Relaxed surfaces of BaIn2O4 (P21/c)

Miller indices refer to the conventional cell with roughly a = 10.6 Å, b = 5.9 Å, c = 14.7 Å, beta = 110.0°. A slab's termination, or an adsorbate's site, needn't be the most stable one. Unless it was free, the lattice is the bulk crystal's, which may come from another functional.

A (010) slab (16 Ba, 32 In and 64 O atoms), relaxed in r2SCAN with the first 44 atoms held:
112
Lattice="10.424 0 0 -4.9673 13.6003 0 0 0 27.4126" pbc="T T F"
O 9.204 0.731 11.921
O -1.102 11.108 11.967
In -0.07 2.535 12.206
Ba 6.908 2.596 12.207
In 5.444 5.847 12.247
Ba -1.343 5.963 12.208
In 2.419 6.069 12.223
In 0.501 9.425 12.219
In 2.961 12.647 12.242
In 2.985 2.625 12.271
In -2.554 9.335 12.284
Ba 4.424 9.396 12.282
Ba -3.826 12.763 12.282
In -0.065 12.869 12.266
O 1.382 4.308 12.522
O 6.721 7.531 12.569
O 1.602 10.993 13.145
O 6.501 0.268 13.266
O 1.561 7.684 13.401
O 1.391 1.562 13.461
O -3.722 10.442 13.603
O 6.46 4.701 13.666
O -1.003 8.899 13.747
O 9.179 3.158 13.81
O 3.895 5.916 14.011
O 4.066 12.039 13.951
O -1.044 13.332 14.147
O 3.855 2.608 14.268
O -1.264 6.069 14.844
O 4.075 9.293 14.89
In 5.522 0.732 15.146
Ba 9.283 0.837 15.131
Ba 1.032 4.204 15.131
In 8.011 4.265 15.129
In 2.472 10.975 15.142
In 2.496 0.953 15.17
In 4.956 4.175 15.194
In 3.038 7.532 15.19
Ba 6.799 7.637 15.205
In 0.013 7.754 15.166
Ba -1.451 11.004 15.205
In 5.527 11.066 15.207
O 6.559 2.493 15.446
O -3.748 12.87 15.492
O -1.312 8.759 8.114
O -0.868 3.041 8.179
O 3.864 11.947 8.228
O 4.05 5.699 8.401
O -0.94 13.327 8.475
O 3.689 2.532 8.843
Ba 1.216 4.195 8.928
Ba 7.041 7.587 9.023
Ba 9.203 0.799 9.225
O -1.251 6 9.233
O 4.053 9.263 9.179
In 8.22 4.141 9.262
In -0.071 7.757 9.337
Ba -1.289 10.949 9.283
In 5.444 11.088 9.315
In 2.533 0.843 9.442
In 5.374 0.918 9.379
O 6.569 2.563 9.436
In 3.393 7.352 9.357
In 4.87 4.123 9.483
In 2.556 10.97 9.474
O -3.826 12.88 9.539
O 1.547 6.646 10.099
O 1.146 9.654 10.122
O 6.539 5.223 10.294
O -3.618 9.931 10.377
O 1.48 12.863 10.474
O 1.414 2.124 10.664
O 4.09 11.487 10.949
O 9.026 3.627 11.082
O -1.04 8.338 11.133
O 4.001 0.908 11.233
O 4.008 7.071 11.348
O 4.149 4.209 11.512
O 1.308 9.392 15.9
O 1.449 6.529 16.065
O 1.456 12.692 16.18
O 6.496 5.262 16.28
O -3.569 9.973 16.33
O 1.367 2.113 16.464
O 4.043 11.476 16.749
O 3.977 0.737 16.938
O 9.074 3.67 17.036
O -1.083 8.377 17.118
O 4.31 3.946 17.29
O 3.909 6.954 17.313
O 9.282 0.721 17.874
In 2.901 2.63 17.939
In 0.587 9.477 17.93
O -1.112 11.037 17.976
In 0.083 12.683 18.034
In 2.924 12.758 17.971
In 0.012 2.512 18.098
Ba 6.746 2.651 18.129
In 5.527 5.844 18.076
In 2.063 6.249 18.056
O 1.404 4.337 18.233
O 6.708 7.601 18.179
In -2.764 9.459 18.151
Ba -3.747 12.801 18.188
Ba -1.584 6.014 18.389
Ba 4.241 9.405 18.485
O 1.768 11.068 18.57
O 6.396 0.273 18.938
O 1.407 7.902 19.011
O 1.593 1.653 19.185
O 6.325 10.559 19.234
O 6.768 4.841 19.299
